Relaxed structures: amorphous In53Zn36W11 oxide

A learned potential made each cell by melting and quenching, and DFT then relaxed it at 0 K.

A cell of the glass, with its volume free (In22O60W4Zn15), relaxed in r2SCAN+rVV10:
101
Lattice="10.9316 0 0 0 10.9316 0 0 0 10.9316" pbc="T T T"
O 10.783 4.123 0.229
O 5.726 4.915 0.221
O 5.842 7.981 0.198
O 2.564 5.448 0.318
Zn 9.997 10.115 0.445
In 1.913 3.5 0.49
O 8.376 5.663 0.88
In 10.374 6.226 0.937
O 3.359 10.585 0.937
In 7.193 0.973 0.965
O 5.238 1.692 0.98
O 0.753 9.429 1.187
O 9.192 0.698 1.292
O 7.749 3.19 1.269
Zn 7.669 8 1.311
In 9.869 2.611 1.421
O 3.359 7.735 1.514
O 0.995 1.873 1.553
W 6.884 4.872 1.592
In 4.776 9.257 1.683
O 6.791 9.96 1.812
Zn 1.841 0.186 2.067
O 9.462 7.849 2.248
O 2.952 3.728 2.43
In 2.803 5.907 2.398
O 0.729 6.292 2.578
O 6.671 6.491 2.566
In 4.513 2.231 2.851
O 5.917 3.991 2.955
O 10.414 3.633 3.073
In 0.521 8.41 3.052
In 1.368 2.764 3.546
O 2.855 1.163 3.651
O 0.739 10.523 3.652
O 4.921 9.155 3.774
Zn 6.933 10.14 3.781
O 6.42 1.1 3.974
Zn 10.62 5.233 4.022
O 4.065 6.121 4.021
Zn 5.748 7.358 4.143
Zn 8.794 7.713 4.07
O 8.803 0.07 4.218
O 1.858 7.813 4.626
O 7.267 8.566 4.833
In 5.169 4.557 4.89
O 9.205 6.073 4.935
Zn 3.49 8.861 4.94
W 10.399 10.925 4.926
O 0.097 1.771 5.026
O 4.575 2.587 5.009
O 1.349 4.514 4.972
O 10.309 8.884 4.957
Zn 2.548 6.083 5.433
Zn 3.206 1.033 5.659
W 6.335 1.667 5.709
O 6.8 3.506 5.906
O 6.129 6.241 5.854
Zn 1.076 8.944 6.198
O 2.711 10.091 6.29
O 5.14 0.628 6.523
In 0.536 3.291 6.548
Zn 10.287 6.667 6.46
O 7.83 1.199 6.585
O 3.838 4.943 6.558
O 3.744 7.579 6.639
Zn 7.576 8.46 6.68
O 10.621 10.732 6.746
In 7.993 5.059 6.907
O 2.212 2.083 7.038
O 10.069 4.734 6.977
W 5.018 6.344 7.495
O 8.619 7.065 7.54
O 0.52 7.737 7.559
O 6.199 5.064 8.084
O 5.812 7.897 8.122
In 3.698 9.339 8.059
O 8.121 9.678 8.071
In 3.237 3.613 8.231
O 10.466 2.248 8.286
O 1.419 4.684 8.348
In 8.909 0.713 8.39
In 1.072 0.887 8.582
O 8.351 4.122 8.906
O 3.958 5.737 8.884
Zn 1.589 6.585 8.922
In 9.796 8.381 8.881
O 4.862 2.568 8.971
In 10.343 4.413 9.124
O 5.098 10.308 9.317
O 2.488 10.584 9.256
O 10.457 10.472 9.444
In 6.64 3.322 9.532
O 2.841 7.97 9.547
In 6.761 9.198 9.626
O 7.475 1.333 9.823
O 2.364 2.294 9.847
O 10.686 6.635 9.876
In 4.055 0.961 10.212
In 4.182 6.727 10.73
O 8.584 8.786 10.653
Zn 2.16 9.269 10.816

A cell of the glass, with its volume free (In20O59W5Zn14), relaxed in r2SCAN+rVV10:
98
Lattice="10.8583 0 0 0 10.8583 0 0 0 10.8583" pbc="T T T"
O 7.444 5.494 0.022
In 3.686 0.897 0.316
O 10.656 3.686 0.416
O 4.639 4.268 0.455
O 2.077 4.937 0.913
O 10.681 10.597 0.86
O 4.717 7.124 1.207
In 5.981 2.839 1.272
O 1.812 1.284 1.384
O 8.031 3.162 1.393
O 6.072 10.371 1.488
O 9.848 5.874 1.602
W 0.479 4.804 1.834
In 9.402 8.182 1.757
O 3.194 9.938 1.782
W 1.324 10.155 1.768
Zn 6.02 8.316 2.008
O 4.392 1.785 2.121
In 7.69 5.327 2.105
In 3.972 5.258 2.171
O 0.631 8.602 2.54
O 7.625 7.331 2.574
Zn 9.173 2.737 2.848
O 5.876 4.391 2.859
O 0.324 3.335 2.969
O 1.092 5.966 3.084
O 8.809 9.642 3.07
In 5.113 0.23 3.311
O 1.116 0.147 3.502
In 2.162 2.09 3.46
O 3.017 3.983 3.687
O 5.647 9.166 3.799
O 8.455 4.455 3.853
O 3.774 6.299 3.961
Zn 10.058 10.673 3.993
O 9.294 1.547 4.277
Zn 7.633 8.712 4.288
Zn 6.739 3.56 4.448
In 1.021 7.5 4.431
O 3.572 0.882 4.615
O 6.328 1.622 4.57
O 2.56 8.698 4.996
O 9.887 7.514 5.122
In 4.55 7.938 5.095
W 3.143 5.024 5.326
In 8.485 5.925 5.368
O 6.796 7.268 5.431
Zn 7.846 0.79 5.549
Zn 10.311 2.663 5.552
In 2.025 10.642 5.588
O 1.221 1.926 5.709
O 1.52 5.629 5.73
O 0.029 9.848 5.655
Zn 4.734 1.963 5.797
O 8.215 9.738 6.045
O 3.638 3.531 6.191
O 6.988 4.472 6.236
O 9.92 4.511 6.246
O 4.184 6.156 6.363
O 4.914 9.127 6.747
W 10.046 8.689 6.846
O 8.875 1.812 6.873
In 6.821 8.542 7.237
Zn 5.704 5.464 7.313
O 8.699 7.505 7.446
O 5.437 1.479 7.459
O 0.453 7.606 7.46
O 2.539 0.216 7.555
In 8.449 3.776 7.575
Zn 0.256 5.395 7.623
In 1.665 2.121 7.853
In 4.497 10.623 8.058
O 1.597 4.192 8.262
O 9.905 9.86 8.296
O 6.487 6.852 8.555
O 6.714 10.215 8.665
In 8.971 0.93 8.755
O 5.06 4.348 8.763
Zn 5.855 2.608 8.934
O 9.461 5.133 8.895
O 0.049 1.548 9.106
O 7.848 2.733 9.27
In 8.44 6.854 9.549
In 3.049 4.42 9.716
O 3.512 6.543 9.672
O 2.75 2.248 9.823
Zn 10.792 9.49 9.978
O 4.478 9.986 10.093
In 5.499 5.984 10.228
O 5.728 1.382 10.519
Zn 8.864 3.903 10.514
O 8.287 0.157 10.628
O 9.749 8.009 10.614
W 6.658 10.288 10.571
Zn 0.816 2.105 10.759
In 3.407 8.254 10.805
O 6.96 8.51 10.766
O 1.677 9.339 10.778

A cell of the glass, with its volume free (In20O59W5Zn14), relaxed in r2SCAN+rVV10:
98
Lattice="10.8866 0 0 0 10.8866 0 0 0 10.8866" pbc="T T T"
O 4.202 4.159 0.124
O 7.944 9.343 0.346
O 5.078 10.144 0.301
O 1.55 6.258 0.395
O 6.953 4.208 0.582
In 5.45 2.634 0.748
O 1.757 3.302 0.747
O 4.472 6.825 0.718
O 9.7 7.571 0.762
O 2.794 9.025 0.889
Zn 2.92 5.04 1.288
O 8.97 3.066 1.427
Zn 0.031 3.589 1.59
In 4.933 8.558 1.661
O 2.885 0.401 1.771
O 7.303 6.679 1.808
W 8.268 8.174 1.838
Zn 0.35 6.651 1.945
O 5.658 1.448 2.323
Zn 2.358 2.165 2.292
O 8.865 0.44 2.436
In 7.939 4.676 2.505
O 10.216 5.108 2.535
O 6.702 9.131 2.633
O 0.433 1.979 2.73
Zn 6.976 0.178 2.831
In 2.152 9.729 2.94
O 2.501 5.365 3.101
O 1.133 7.917 3.166
O 9.161 8.28 3.359
O 6.13 4.125 3.527
O 3.973 8.494 3.57
W 10.021 1.02 3.653
O 0.326 10.447 3.788
O 3.367 2.429 3.977
In 5.444 2.255 4.232
O 9.3 2.71 4.272
O 8.352 5.52 4.449
In 2.612 6.97 4.463
Zn 10.097 4.625 4.59
Zn 10.818 8.657 4.613
O 6.203 0.358 4.709
In 2.551 4.088 4.754
O 2.88 10.62 4.829
In 5.224 9.486 4.947
O 9.16 0.328 5.175
Zn 6.577 4.855 5.244
Zn 8.161 7.234 5.239
O 0.955 1.869 5.429
O 0.828 4.733 5.573
O 3.664 5.61 5.754
O 6.901 8.609 5.84
O 1.451 7.976 5.862
O 6.55 2.927 6.032
O 9.573 8.316 6.045
W 2.156 0.762 6.135
In 8.56 2.217 6.235
O 6.902 5.974 6.741
O 4.387 8.907 6.822
In 8.421 9.903 6.845
O 3.716 1.32 6.875
O 9.496 3.927 6.933
Zn 0.523 3.642 7.203
O 1.392 10.39 7.172
Zn 0.042 7.967 7.42
Zn 2.54 8.587 7.355
O 8.881 0.849 7.739
Zn 3.359 5.407 7.658
In 5.978 7.602 7.69
In 5.715 2.594 7.921
Zn 4.468 10.559 7.861
O 1.27 2.008 8.095
In 8.324 5.19 8.115
O 5.995 0.627 8.287
O 4.145 3.739 8.323
O 1.654 4.664 8.546
O 9.808 6.665 8.453
O 7.221 9.138 8.532
O 10.045 9.426 8.6
In 10.787 0.492 8.734
O 1.583 7.502 8.69
O 4.428 6.639 8.829
O 7.371 3.487 8.954
O 3.386 9.651 9.263
O 7.22 6.581 9.417
In 2.574 3.052 9.597
In 0.373 5.823 9.648
In 8.781 8.107 9.649
O 9.567 4.458 10.034
In 6.74 10.62 10.011
O 9.728 1.73 10.133
In 2.984 7.544 10.215
O 1.43 0.235 10.298
O 3.917 1.473 10.353
In 5.689 5.592 10.412
W 8.526 2.966 10.528
O 7.115 1.637 10.738
W 3.095 10.745 10.804

A cell of the glass, with its volume free (In22O60W4Zn15), relaxed in r2SCAN+rVV10:
101
Lattice="10.8577 0 0 0 10.8577 0 0 0 10.8577" pbc="T T T"
In 6.811 7.869 0.006
O 5.723 3.75 0.106
O 7.801 1.516 0.532
O 8.205 4.401 0.846
In 10.224 5.07 0.834
Zn 0.976 9.499 0.798
In 0.859 2.097 0.961
In 4.299 9.581 1.037
O 3.55 5.418 1.207
O 2.51 8.398 1.2
O 9.152 9.756 1.431
O 5.234 0.845 1.702
O 1.236 4.179 1.758
O 6.647 6.656 1.814
O 6.227 9.088 1.782
Zn 8.524 2.783 1.931
In 7.445 10.794 1.938
O 3.649 2.843 1.953
In 6.275 4.614 2.024
O 10.215 2.158 2.447
O 9.635 6.236 2.401
O 1.855 1.101 2.62
W 2.726 4.672 2.755
In 9.832 8.242 2.777
O 0.687 9.387 2.83
W 3.649 1.232 2.898
O 3.659 10.187 2.952
O 4.38 7.552 3.222
O 4.61 4.636 3.417
W 6.16 7.723 3.394
O 7.695 3.88 3.477
O 2.071 6.211 3.529
In 2.468 8.407 3.482
O 7.987 8.437 3.723
O 7.552 0.758 3.785
Zn 0.131 2.898 3.989
O 2.161 3.557 4.1
Zn 0.488 10.781 4.19
In 8.897 5.621 4.3
O 6.492 6.289 4.484
O 3.896 1.577 4.607
O 5.791 9.144 4.583
Zn 7.568 2.386 4.772
O 10.448 7.244 4.755
O 10.59 4.459 5.034
In 7.69 10.089 5.208
O 0.739 1.515 5.253
O 1.819 9.556 5.261
In 5.141 4.622 5.409
O 9.791 10.32 5.458
In 1.166 5.978 5.622
O 6.001 2.815 5.908
In 2.257 2.707 6.124
Zn 9.719 8.366 6.109
O 3.027 4.751 6.22
O 2.665 7.442 6.157
O 8.771 2.38 6.323
O 8.416 5.619 6.33
Zn 5.081 9.27 6.308
O 6.309 10.803 6.652
In 10.302 0.992 6.907
O 8.007 8.664 6.879
Zn 5.042 1.359 6.959
W 1.933 9.122 7.048
In 9.743 4.174 7.061
O 5.666 5.269 7.302
O 3.592 9.999 7.343
In 7.129 6.844 7.446
O 0.29 8.341 7.401
Zn 7.061 3.037 7.512
O 3.39 1.941 7.639
O 0.58 2.834 7.627
In 3.806 6.293 7.617
O 0.402 5.607 7.692
O 5.265 7.905 7.663
O 1.167 10.733 7.748
Zn 7.261 10.687 8.323
O 9.155 0.617 8.704
O 6.263 1.633 8.691
O 8.359 3.764 8.705
O 2.517 8.046 8.705
Zn 0.24 7.186 8.998
Zn 4.383 9.11 8.99
In 2.396 0.89 9.173
In 1.242 4.179 9.158
O 3.179 5.246 9.305
O 7.548 6.536 9.504
Zn 8.968 2.27 9.824
Zn 7.28 4.707 10.005
O 7.356 9.712 10.002
O 4.108 10.819 10.139
In 9.494 10.065 10.214
O 2.377 2.692 10.302
O 0.804 5.904 10.439
O 10.677 8.432 10.405
O 10.517 3.285 10.486
O 4.723 7.951 10.542
In 5.74 1.597 10.641
O 0.809 0.312 10.662
Zn 3.826 3.944 10.695
In 2.783 6.865 10.674

A cell of the glass, with its volume free (In22O60W4Zn15), relaxed in r2SCAN+rVV10:
101
Lattice="10.9025 0 0 0 10.9025 0 0 0 10.9025" pbc="T T T"
In 10.516 4.771 0.178
In 4.57 4.985 0.193
O 1.304 9.041 0.203
In 2.322 2.053 0.399
O 5.899 6.594 0.401
O 9.412 9.592 0.444
O 4.038 0.429 0.577
In 2.224 7.082 0.577
O 8.437 5.649 0.913
O 0.262 6.562 0.879
O 3.842 8.305 1.135
O 0.81 3.422 1.204
O 0.915 0.647 1.28
In 5.248 2.018 1.351
O 8.807 2.91 1.402
Zn 10.557 8.301 1.499
In 2.669 10.01 1.512
O 3.112 5.414 1.583
In 7.69 9.536 1.664
O 6.24 3.948 1.763
O 7.023 0.588 1.97
Zn 5.237 7.313 2.054
W 8.042 4.509 2.232
In 10.594 1.959 2.398
O 3.173 2.362 2.389
O 8.917 8.168 2.859
O 0.932 9.105 2.949
In 2.177 4.169 2.964
O 9.625 4.81 3.018
O 6.445 8.605 3.118
O 9.173 0.705 3.438
O 7.217 5.855 3.351
O 5.553 1.853 3.508
O 3.416 10.231 3.498
W 7.353 1.41 3.631
O 4.406 6.786 3.74
Zn 3.564 1.249 3.961
O 0.479 3.028 4.043
O 7.836 3.145 4.01
O 1.325 5.755 4.11
In 5.514 5.11 4.353
W 7.968 7.583 4.394
In 4.737 8.802 4.369
W 1.429 9.582 4.613
O 1.404 0.493 4.672
O 3.606 4.299 4.652
In 10.559 4.929 4.856
Zn 2.865 6.34 5.036
O 7.091 0.431 5.085
O 2.679 8.339 5.066
O 9.212 6.571 5.152
Zn 9.331 10.547 5.284
O 6.438 7.187 5.429
O 8.14 9.041 5.478
O 10.805 9.17 5.483
Zn 0.287 1.918 5.629
O 3.908 1.371 5.878
O 6.323 4.468 6.122
Zn 3.277 3.208 6.186
O 9.561 1.217 6.3
O 5.097 9.516 6.274
Zn 7.913 3.362 6.35
O 9.666 4.166 6.57
In 5.733 0.582 6.703
O 3.609 6.69 6.894
O 1.511 2.486 7.023
Zn 6.674 8.59 7.039
O 1.984 9.786 7.006
O 0.703 6.711 7.45
Zn 3.576 8.646 7.368
O 6.998 2.111 7.523
In 5.373 5.684 7.489
Zn 0.413 8.639 7.494
In 2.578 0.732 7.635
O 3.851 4.082 7.817
Zn 8.669 0.812 7.958
In 9.997 5.528 8.102
O 7.236 10.269 8.117
In 2.315 5.545 8.242
O 4.516 0.971 8.423
O 6.35 7.267 8.448
O 10.2 9.79 8.547
Zn 0.337 2.562 8.668
In 5.375 2.803 8.885
O 4.16 9.23 9.098
O 0.711 4.46 9.183
O 9.052 7.068 9.158
O 5.975 4.7 9.358
In 8.451 9.045 9.44
O 1.598 1.169 9.497
O 9.739 1.512 9.492
O 8.929 4.321 9.654
O 3.362 6.336 9.847
In 7.46 6.002 9.948
In 5.416 10.673 9.937
Zn 4.927 7.833 10.085
In 0.129 10.676 10.31
O 6.486 1.709 10.419
Zn 8.287 2.483 10.362
O 4.059 3.048 10.662
O 6.728 9.214 10.733
